Relaxed surfaces of Nb2C (Pnma)

Miller indices refer to the conventional cell with roughly a = 11.0 Å, b = 3.1 Å, c = 5.0 Å. A slab's termination, or an adsorbate's site, needn't be the most stable one. Unless it was free, the lattice is the bulk crystal's, which may come from another functional.

A (211) slab with Nb4 beyond the crystal's formula (18 C and 40 Nb atoms), relaxed in r2SCAN:
58
Lattice="5.859 0 0 -2.5931 12.166 0 0 0 24.7719" pbc="T T F"
C 1.666 2.9 7.514
C 2.553 5.87 7.527
Nb -0.597 10.032 7.531
Nb 2.662 0.967 7.553
Nb 3.552 3.947 7.583
Nb -1.442 6.915 7.655
Nb -0.183 1.84 7.876
Nb 0.731 4.815 7.895
Nb 1.547 7.794 7.962
Nb 2.359 10.903 8.006
C -0.353 8.396 8.843
C 0.399 11.407 8.794
Nb 1.942 2.809 9.813
Nb 2.823 5.861 9.84
Nb 3.598 8.898 9.811
Nb -1.527 11.943 9.761
C 0.019 1.758 9.994
C 0.915 4.759 10.022
Nb 3.988 0.674 10.201
Nb 4.88 3.71 10.238
Nb 0.636 9.794 10.222
Nb -0.09 6.759 10.261
C 3.853 7.252 11.236
C -1.257 10.297 11.195
Nb 0.291 1.674 12.148
Nb 2.699 10.799 12.144
Nb 1.193 4.683 12.179
Nb 1.965 7.737 12.182
C 4.255 0.611 12.372
C -0.702 3.614 12.399
Nb 3.262 2.551 12.624
Nb 4.12 5.592 12.628
Nb -1.004 8.654 12.59
Nb -0.233 11.708 12.593
C 2.966 9.139 13.536
C 2.217 6.094 13.577
Nb 4.533 0.515 14.533
Nb 0.325 6.597 14.55
Nb 1.051 9.632 14.511
Nb -0.435 3.55 14.571
C 0.045 11.631 14.75
C 3.535 2.467 14.778
Nb -1.863 10.53 14.932
Nb 1.611 1.416 14.959
Nb 2.488 4.448 15.011
Nb 3.221 7.492 14.961
C 1.313 7.995 15.929
C 0.562 4.984 15.978
Nb 4.461 5.488 16.766
Nb -0.587 8.597 16.81
Nb 3.736 2.385 16.896
Nb 0.229 11.576 16.877
Nb 2.403 9.476 17.117
Nb 0.001 0.278 17.189
Nb 0.891 3.258 17.219
Nb 1.557 6.359 17.241
C -1.593 10.521 17.244
C 1.887 1.325 17.258

A (211) slab with Nb8 beyond the crystal's formula (16 C and 40 Nb atoms), relaxed in r2SCAN:
56
Lattice="5.859 0 0 -2.5931 12.166 0 0 0 24.7719" pbc="T T F"
C 1.684 2.926 7.514
Nb -0.595 10.023 7.55
Nb 2.678 1.005 7.56
Nb 3.67 3.89 7.625
Nb 4.346 6.773 7.749
Nb -0.178 1.886 7.887
Nb 0.754 4.83 7.909
Nb 1.57 7.862 8.022
Nb 2.363 10.922 8.009
C -0.376 8.368 8.813
C 0.399 11.408 8.783
Nb 1.952 2.825 9.815
Nb 2.823 5.878 9.84
Nb 3.601 8.909 9.819
Nb -1.521 11.95 9.754
C 0.027 1.763 10
C 0.918 4.759 10.022
Nb 3.992 0.676 10.196
Nb 4.889 3.716 10.243
Nb 0.636 9.791 10.237
Nb -0.099 6.751 10.253
C 3.851 7.255 11.245
C -1.255 10.304 11.198
Nb 2.702 10.802 12.142
Nb 0.293 1.676 12.154
Nb 1.19 4.687 12.178
Nb 1.96 7.741 12.181
C 4.255 0.613 12.364
C -0.702 3.611 12.408
Nb 3.26 2.549 12.618
Nb 4.118 5.589 12.63
Nb -0.999 8.65 12.59
Nb -0.23 11.704 12.594
C 2.968 9.136 13.527
C 2.215 6.087 13.574
Nb 4.523 0.509 14.529
Nb 0.324 6.599 14.535
Nb 1.059 9.64 14.519
Nb -0.439 3.549 14.576
C 0.042 11.632 14.75
C 3.527 2.462 14.772
Nb -1.863 10.513 14.932
Nb 1.601 1.4 14.957
Nb 2.481 4.441 15.018
Nb 3.218 7.482 14.953
C 0.561 4.983 15.989
C 1.337 8.023 15.959
Nb -0.61 8.529 16.75
Nb 4.457 5.469 16.763
Nb 3.731 2.339 16.885
Nb 0.206 11.561 16.863
Nb 2.473 9.618 17.023
Nb 5.742 0.335 17.146
Nb 0.875 3.219 17.212
Nb 1.555 6.368 17.222
C 1.869 1.298 17.258

A (211) slab with Nb16 beyond the crystal's formula (32 C and 80 Nb atoms), relaxed in r2SCAN:
112
Lattice="11.718 0 0 -2.5931 12.166 0 0 0 24.7719" pbc="T T F"
C 1.676 2.853 7.517
C 7.513 2.885 7.517
C 8.413 5.845 7.515
Nb 5.251 10.012 7.55
Nb 2.685 0.949 7.572
Nb 8.516 0.962 7.559
Nb 3.621 3.844 7.647
Nb 9.417 3.938 7.595
Nb -1.352 6.757 7.63
Nb 4.306 6.809 7.749
Nb 5.654 1.85 7.894
Nb -0.197 1.873 7.88
Nb 0.765 4.795 7.886
Nb 6.592 4.81 7.901
Nb -0.532 9.48 7.881
Nb 1.562 7.84 8.016
Nb 7.418 7.763 7.984
Nb 2.372 10.842 8.036
Nb 8.158 10.894 8.01
C 0.395 11.348 8.742
C 5.485 8.353 8.814
C 6.235 11.395 8.813
Nb -1.524 11.914 9.722
Nb 1.93 2.806 9.817
Nb 7.813 2.801 9.813
Nb 8.679 5.881 9.839
Nb 3.612 8.897 9.84
Nb 9.374 8.913 9.833
Nb 4.327 11.934 9.765
Nb 2.855 5.843 9.852
C 0.006 1.744 9.991
C 5.882 1.752 10.008
C 0.905 4.78 10.01
C 6.784 4.75 10.028
Nb -0.077 6.806 10.144
Nb 3.974 0.695 10.197
Nb 9.838 0.669 10.21
Nb 10.742 3.72 10.235
Nb 6.487 9.775 10.234
Nb 4.894 3.706 10.258
Nb 5.777 6.75 10.269
Nb 0.652 9.832 10.298
C 9.722 7.252 11.214
C -1.288 10.312 11.195
C 4.606 10.294 11.21
C 3.863 7.249 11.252
Nb 0.29 1.675 12.142
Nb 2.693 10.802 12.135
Nb 6.154 1.662 12.158
Nb 1.188 4.698 12.158
Nb 7.072 4.668 12.18
Nb 1.96 7.739 12.162
Nb 7.824 7.737 12.216
Nb 8.543 10.788 12.171
C 4.243 0.617 12.359
C 10.114 0.607 12.376
C -0.701 3.618 12.396
C 5.169 3.608 12.413
Nb 3.259 2.563 12.613
Nb 9.122 2.55 12.63
Nb 4.126 5.589 12.637
Nb 9.995 5.603 12.6
Nb -1.005 8.654 12.556
Nb 4.859 8.652 12.61
Nb -0.252 11.723 12.591
Nb 5.631 11.693 12.614
C 2.956 9.142 13.52
C 2.213 6.097 13.562
C 8.107 6.079 13.577
C 8.815 9.139 13.558
Nb 4.518 0.519 14.514
Nb 10.388 0.505 14.537
Nb 0.332 6.615 14.538
Nb 6.167 6.559 14.474
Nb 1.043 9.641 14.503
Nb 5.438 3.53 14.575
Nb -0.426 3.556 14.562
Nb 6.896 9.585 14.628
C 0.035 11.641 14.744
C 3.531 2.473 14.764
C 9.406 2.481 14.78
C 5.914 11.611 14.762
Nb 3.207 7.493 14.932
Nb 9.163 7.478 14.939
Nb -1.86 10.51 14.933
Nb 3.964 10.548 14.92
Nb 1.6 1.424 14.958
Nb 7.483 1.419 14.955
Nb 2.492 4.457 15.007
Nb 8.343 4.477 15.05
C 0.584 4.995 15.959
C 6.424 5.043 16.03
C 1.334 8.038 15.958
Nb 4.447 5.549 16.736
Nb 10.379 5.497 16.762
Nb -0.598 8.628 16.788
Nb 5.258 8.551 16.756
Nb 3.759 2.375 16.878
Nb 9.61 2.352 16.892
Nb 7.351 6.911 16.89
Nb 0.227 11.581 16.871
Nb 6.054 11.596 16.886
Nb 2.513 9.582 17.022
Nb 5.791 0.381 17.125
Nb 8.172 9.634 17.142
Nb -0.004 0.286 17.177
Nb 0.896 3.263 17.213
Nb 6.727 3.276 17.2
Nb 1.569 6.379 17.222
C 1.9 1.34 17.255
C 7.736 1.372 17.255
C -1.593 10.546 17.257

A (211) slab with Nb10 beyond the crystal's formula (34 C and 78 Nb atoms), relaxed in r2SCAN:
112
Lattice="11.718 0 0 -2.5931 12.166 0 0 0 24.7719" pbc="T T F"
Nb -0.596 10.008 7.543
Nb 2.766 0.981 7.593
C 1.681 2.889 7.569
Nb 3.554 3.937 7.585
C 2.542 5.863 7.555
C 8.407 5.868 7.556
Nb 5.307 10.029 7.584
Nb -1.446 6.918 7.663
Nb 4.453 6.853 7.711
Nb 9.465 3.982 7.773
Nb -0.069 1.798 7.899
Nb 5.494 1.843 7.876
Nb 0.703 4.812 7.93
Nb 6.554 4.883 7.917
Nb 1.533 7.782 7.955
Nb 7.431 7.784 7.977
Nb 2.335 10.856 8.044
Nb 8.244 10.797 8.068
C 6.311 11.419 8.739
C 0.389 11.387 8.813
C -0.348 8.381 8.864
C 5.518 8.384 8.864
Nb 4.391 11.95 9.709
Nb 7.806 2.851 9.783
Nb 3.6 8.899 9.809
Nb 9.477 8.891 9.845
Nb -1.508 11.935 9.765
C 5.879 1.743 9.94
Nb 1.955 2.817 9.852
Nb 2.828 5.855 9.857
Nb 8.683 5.866 9.875
C 0.049 1.767 10.013
C 6.765 4.763 10.032
Nb 9.835 0.699 10.117
C 0.923 4.755 10.05
Nb 3.988 0.67 10.223
Nb 4.881 3.709 10.246
Nb 10.746 3.701 10.267
Nb -0.085 6.75 10.281
Nb 5.756 6.746 10.279
Nb 0.649 9.777 10.251
Nb 6.507 9.755 10.264
C 3.85 7.247 11.247
C -1.247 10.294 11.201
C 4.6 10.311 11.171
C 9.726 7.24 11.26
Nb 6.15 1.68 12.111
Nb 2.708 10.799 12.131
Nb 8.556 10.808 12.118
Nb 0.295 1.663 12.164
Nb 1.19 4.675 12.217
Nb 7.048 4.687 12.181
Nb 1.965 7.736 12.19
Nb 7.822 7.743 12.168
C 10.106 0.617 12.319
C 4.263 0.61 12.378
C 5.149 3.615 12.393
C -0.694 3.608 12.453
Nb 9.117 2.562 12.608
Nb 4.111 5.592 12.641
Nb -1.002 8.648 12.604
Nb 4.854 8.655 12.582
Nb -0.229 11.704 12.591
Nb 5.63 11.716 12.555
Nb 3.263 2.545 12.661
Nb 9.981 5.583 12.654
C 2.97 9.144 13.525
C 8.811 9.151 13.512
C 2.22 6.08 13.601
C 8.066 6.097 13.571
Nb 4.531 0.515 14.526
Nb 10.384 0.524 14.505
Nb 5.424 3.555 14.548
Nb 0.312 6.636 14.508
Nb 6.17 6.614 14.521
Nb 1.063 9.645 14.493
Nb 6.905 9.641 14.491
Nb -0.423 3.526 14.655
C 0.054 11.628 14.74
C 5.896 11.636 14.722
C 3.534 2.481 14.832
C 9.364 2.457 14.759
Nb 7.457 1.408 14.92
Nb 9.06 7.5 14.927
Nb -1.864 10.525 14.897
Nb 3.992 10.536 14.915
Nb 1.606 1.374 14.989
Nb 8.327 4.456 15.007
Nb 3.219 7.492 14.963
Nb 2.428 4.441 15.063
C 1.301 8.007 15.907
C 7.167 8.01 15.908
C 0.508 4.972 16.033
C 6.43 5.004 15.959
Nb 4.484 5.535 16.728
Nb 10.293 5.594 16.704
Nb -0.612 8.607 16.795
Nb 5.286 8.609 16.817
Nb 6.116 11.579 16.841
Nb 3.918 2.382 16.896
Nb 9.482 2.427 16.873
Nb 0.265 11.508 16.855
Nb -0.052 0.243 16.998
Nb 2.366 9.538 17.061
Nb 8.265 9.473 17.109
Nb 5.859 0.288 17.187
C 7.731 1.336 17.202
Nb 6.647 3.244 17.179
Nb 1.512 6.362 17.188
Nb 7.415 6.383 17.229
C -1.588 10.522 17.216
C 4.277 10.528 17.217

A (211) slab with Nb20 beyond the crystal's formula (30 C and 80 Nb atoms), relaxed in r2SCAN:
110
Lattice="5.859 0 0 0.6727 24.332 0 0 0 24.7719" pbc="T T F"
Nb 2.697 0.999 7.529
C 1.712 2.926 7.478
Nb 2.724 22.144 7.524
Nb 3.686 3.898 7.597
Nb 5.283 10.105 7.574
Nb 5.881 13.189 7.584
Nb 4.372 6.8 7.745
Nb 5.706 1.89 7.842
Nb 0.915 15.838 7.756
Nb 0.77 4.833 7.884
Nb 3.081 14.102 7.916
Nb 1.862 18.654 7.854
Nb 1.577 7.899 8.031
Nb 2.358 11.026 8.043
Nb 4.045 16.943 7.96
Nb 4.858 19.859 8.037
Nb 5.658 23.061 7.993
C 3.684 23.543 8.744
C 5.488 8.407 8.805
C 0.389 11.458 8.835
C 2.917 20.456 8.763
Nb 1.761 24.089 9.697
Nb 1.967 2.822 9.775
Nb 2.831 5.895 9.812
Nb 3.605 8.935 9.818
Nb 4.327 11.979 9.804
Nb 1.034 21.027 9.759
Nb 5.22 14.989 9.921
Nb 6.075 18.026 9.924
C 5.899 1.756 9.951
C 0.929 4.765 9.992
C 3.277 13.943 10.043
Nb 4.009 0.66 10.14
C 4.198 16.906 10.1
Nb 4.9 3.719 10.205
Nb 5.766 6.765 10.235
Nb 1.39 12.876 10.236
Nb 3.924 21.918 10.204
Nb 0.633 9.817 10.253
Nb 2.307 15.896 10.279
Nb 3.166 18.88 10.282
C 2.023 22.441 11.144
C 3.854 7.265 11.233
C 4.599 10.314 11.226
C 1.261 19.412 11.269
Nb 0.307 1.664 12.094
Nb 1.201 4.677 12.142
Nb 5.984 22.958 12.077
Nb 1.961 7.741 12.174
Nb 2.69 10.806 12.168
Nb 3.541 13.853 12.201
Nb 5.227 19.911 12.201
C 4.276 0.609 12.315
Nb 4.434 16.858 12.259
C 5.17 3.605 12.368
C 1.649 12.786 12.404
C 2.543 15.782 12.457
Nb 3.058 23.865 12.513
Nb 3.279 2.538 12.571
Nb 4.129 5.585 12.603
Nb 4.858 8.65 12.598
Nb 5.618 11.714 12.63
Nb 2.265 20.812 12.571
Nb 0.653 14.727 12.677
Nb 1.508 17.765 12.695
C 2.22 6.077 13.546
C 2.965 9.126 13.539
C 6.231 21.311 13.503
C 5.469 18.282 13.628
Nb 4.512 0.495 14.493
Nb 5.43 3.515 14.536
Nb 0.328 6.574 14.518
Nb 1.053 9.626 14.537
Nb 4.325 21.843 14.49
Nb 1.919 12.672 14.567
Nb 2.81 15.731 14.632
Nb 3.568 18.805 14.568
C 3.543 2.448 14.728
C 3.293 23.817 14.672
C 5.89 11.626 14.78
C 0.92 14.635 14.821
Nb 1.416 22.697 14.848
Nb 1.599 1.402 14.851
Nb 2.492 4.412 14.968
Nb 3.214 7.456 14.954
Nb 3.989 10.496 14.96
Nb 4.852 13.569 14.997
Nb 0.599 19.696 15.013
Nb 5.731 16.634 15.075
C 0.571 4.933 15.937
C 1.332 7.984 15.967
C 3.808 17.18 16.027
C 4.575 20.267 16.008
Nb 4.461 5.365 16.729
Nb 5.242 8.492 16.741
Nb 2.634 20.864 16.735
Nb 1.834 17.662 16.779
Nb 3.447 23.78 16.812
Nb 3.739 2.289 16.856
Nb 6.049 11.558 16.888
Nb 1.114 14.501 16.93
Nb 5.63 22.069 16.918
Nb 0.045 0.552 17.016
Nb 2.447 9.591 17.027
Nb 0.939 3.202 17.188
Nb 1.536 6.286 17.198
Nb 3.133 12.493 17.175
Nb 4.122 15.392 17.243
Nb 4.768 18.579 17.248
C 5.107 13.465 17.294

A (211) slab with Nb12 beyond the crystal's formula (14 C and 40 Nb atoms), relaxed in r2SCAN:
54
Lattice="5.859 0 0 -2.5931 12.166 0 0 0 24.7719" pbc="T T F"
Nb 2.65 0.95 7.515
Nb -0.523 10.039 7.544
Nb 3.515 3.602 7.754
Nb -0.148 1.935 7.871
Nb 0.799 4.804 7.944
Nb 4.467 6.5 7.855
Nb 1.595 7.734 8.041
Nb 2.387 10.976 8.026
C -0.346 8.316 8.762
C 0.413 11.408 8.802
Nb -1.514 11.949 9.74
Nb 3.631 8.881 9.764
Nb 1.966 2.817 9.881
Nb 2.821 5.872 9.904
C 0.028 1.763 9.993
C 0.948 4.742 10.074
Nb 3.998 0.702 10.166
Nb 4.915 3.731 10.243
Nb 0.655 9.774 10.221
Nb -0.093 6.724 10.272
C -1.248 10.284 11.169
C 3.859 7.253 11.261
Nb 0.289 1.673 12.141
Nb 2.705 10.797 12.097
Nb 1.179 4.679 12.228
Nb 1.963 7.744 12.193
C 4.261 0.618 12.349
C -0.707 3.607 12.423
Nb -0.219 11.712 12.544
Nb 3.265 2.552 12.63
Nb -1.003 8.647 12.579
Nb 4.114 5.594 12.674
C 2.961 9.138 13.511
C 2.208 6.107 13.603
Nb 4.497 0.494 14.529
Nb 1.053 9.667 14.5
Nb -0.445 3.523 14.606
Nb 0.306 6.617 14.551
C 0.012 11.649 14.698
C 3.525 2.462 14.778
Nb 1.588 1.408 14.891
Nb -1.861 10.519 14.868
Nb 2.474 4.442 15.032
Nb 3.188 7.51 15.008
C 0.547 4.983 15.97
C 1.307 8.075 16.01
Nb 4.432 5.415 16.746
Nb -0.634 8.657 16.731
Nb 0.161 11.587 16.828
Nb 3.701 2.29 16.901
Nb 2.352 9.891 16.917
Nb 0.039 0.623 17.018
Nb 1.484 6.352 17.228
Nb 0.903 3.275 17.257
